Relaxed point defects in HgAuCaLaO4 (P2/m)

Each is one defect in a periodic cell, named by the atoms that it adds and removes. Nearby atoms may have rearranged, and its site needn't be the most stable one. Unless it was free, the lattice is the bulk crystal's, which may come from another functional.

Na in place of one Ca atom (Au6Ca5Hg6La6NaO24, charge -1), loosely relaxed in r2SCAN:
48
Lattice="6.3525 -7.5011 0.0355 1.7467 7.5011 -6.1288 4.6058 7.5011 6.1642" pbc="T T T"
O 5.05 1.868 -4.175
O 8.256 -0.1 -4.127
O 8.26 3.87 -4.126
O 5.144 5.657 -4.128
La 4.098 0.021 -3.064
La 4.103 3.736 -3.078
Ca 7.235 -1.901 -3.034
Na 7.225 1.868 -3.027
La 10.35 3.743 -2.999
Ca 7.22 5.653 -3.027
La 3.996 7.511 -3.021
O 2.983 1.879 -1.978
O 2.958 5.592 -1.974
O 6.219 -3.78 -1.946
O 6.192 -0.114 -1.939
O 9.399 1.885 -1.894
O 6.193 3.857 -1.936
O 9.31 5.662 -1.936
O 6.214 7.534 -1.95
Hg 6.363 -3.721 0.038
Au 3.175 -1.86 0.007
Hg 6.343 -0.029 0.027
Au 3.177 1.873 0.018
Hg 6.346 3.795 0.031
Au 3.179 5.61 0.02
Hg 6.349 7.519 0.034
Au 9.464 9.374 0.009
Hg 6.353 11.234 0.031
Hg 6.356 14.965 0.035
Au 9.594 1.879 0.088
Au 9.529 5.628 0.055
O 6.483 0.031 2.009
O 3.367 1.876 2.015
O 6.488 3.755 2.015
O 3.399 5.618 2.017
O 9.747 5.594 2.047
O 6.484 7.491 2.019
O 6.489 11.22 2.014
O 9.773 1.878 2.087
La 8.657 0.002 3.092
Ca 5.46 1.886 3.074
La 8.652 3.74 3.131
Ca 5.478 5.626 3.097
Ca 5.5 9.366 3.122
O 7.54 1.868 4.139
O 4.472 3.76 4.175
O 7.562 5.634 4.173
O 4.468 7.497 4.179

Na in place of one Ca atom (Au6Ca5Hg6La6NaO24, atomic moments summing to 0.9 μB), loosely relaxed in r2SCAN:
48
Lattice="6.3525 -7.5011 0.0355 1.7467 7.5011 -6.1288 4.6058 7.5011 6.1642" pbc="T T T"
O 5.035 1.863 -4.197
O 8.265 -0.103 -4.126
O 8.268 3.869 -4.127
O 5.128 5.658 -4.135
La 4.091 0.015 -3.054
La 4.096 3.733 -3.065
Ca 7.232 -1.9 -3.036
Na 7.226 1.871 -3.027
La 10.355 3.743 -3.006
Ca 7.223 5.653 -3.026
La 4.001 7.519 -3.035
O 6.209 -3.784 -1.952
O 2.996 1.878 -1.97
O 2.974 5.593 -1.963
O 6.207 7.533 -1.951
O 6.183 -0.116 -1.938
O 9.413 1.888 -1.868
O 6.184 3.858 -1.938
O 9.321 5.659 -1.931
Hg 6.366 -3.723 0.034
Au 3.173 -1.854 0.012
Hg 6.34 -0.024 0.03
Au 3.176 1.875 0.017
Hg 6.346 3.793 0.031
Au 3.181 5.601 0.017
Hg 6.35 7.514 0.033
Au 9.469 9.374 0.007
Hg 6.353 11.239 0.031
Hg 6.359 14.963 0.033
Au 9.592 1.878 0.092
Au 9.53 5.627 0.053
O 6.492 0.036 2.014
O 3.356 1.879 2.004
O 6.494 3.754 2.018
O 3.388 5.614 2.001
O 9.736 5.594 2.039
O 6.489 7.488 2.02
O 6.495 11.222 2.016
O 9.759 1.873 2.07
La 8.653 -0.007 3.102
Ca 5.454 1.888 3.074
La 8.652 3.751 3.122
Ca 5.479 5.626 3.097
Ca 5.506 9.366 3.122
O 7.554 1.873 4.159
O 4.468 3.765 4.174
O 7.573 5.637 4.191
O 4.462 7.498 4.175
